Crystal record: NaBa2AsCl2 (P-6m2)

This crystal was derived from CsBa2AsCl2 (P-6m2; itself a randomly generated crystal) by replacing Cs by Rb, then replacing Rb by Na.

How was it computed?
The geometry is from PBE (VASP, 450 eV cutoff) under symmetry constraints. Single-point runs followed with G0W0@PBE (ABINIT) and SCAN (GPAW). Values from the machine-learned potential PET-MAD-S 1.6 follow a separate relaxation.

Computing times, on virtual CPUs of a shared server
Method | k-points | One run
PBE (VASP) | 6×6×2 | not given
SCAN (GPAW) | 6×6×2 | 2.4 min on 2 CPUs
HSE06@PBE (GPAW) | 4×4×1 | 47 s on 2 CPUs
G0W0@PBE (ABINIT) | 3×3×1 | not given
PET-MAD-S 1.6 | n/a | under 1 s on 1 CPU
One run is the wall time to compute the 6-atom cell from scratch, at fixed geometry with those k-points, plus any analysis of its bands, orbitals and charges, which differs between methods.

A machine-learned potential finds that this structure, once disturbed, distorts and gains at least 45 meV per atom. The G0W0@PBE gap is rough, as its k-mesh is coarse.

What does the calculation predict?
Property | Method and value
Band gap (eV) | PBE gives 0.68, G0W0@PBE gives 1.28, SCAN gives 0.90
Formation energy (eV/atom) | PBE gives −1.598, PET-MAD-S 1.6 gives −1.886
Volume per atom (Å³) | PBE gives 34.66, PET-MAD-S 1.6 gives 33.38
Harmonic-mean electron mass (m_e) | PBE gives 0.308, SCAN gives 0.363
Highest TO phonon at Γ (cm⁻¹) | PBE gives 181, PET-MAD-S 1.6 gives 186

In PBE the gap is nearly direct; the valence edge is mainly As p and Ba d.

What is known of its stability?
At 0 K, PBE finds it unstable against strain.

Where are the atoms?
The crystal is hexagonal (P-6m2). Its primitive cell in extended XYZ format, in Å:
6
Lattice="2.2479 3.8934 0 2.2479 -3.8934 0 0 0 -11.8806" pbc="T T T"
Cl 2.248 1.298 -7.702
Cl 2.248 1.298 -4.178
As 0 0 0
Na 2.248 -1.298 -5.94
Ba 2.248 -1.298 -9.989
Ba 2.248 -1.298 -1.892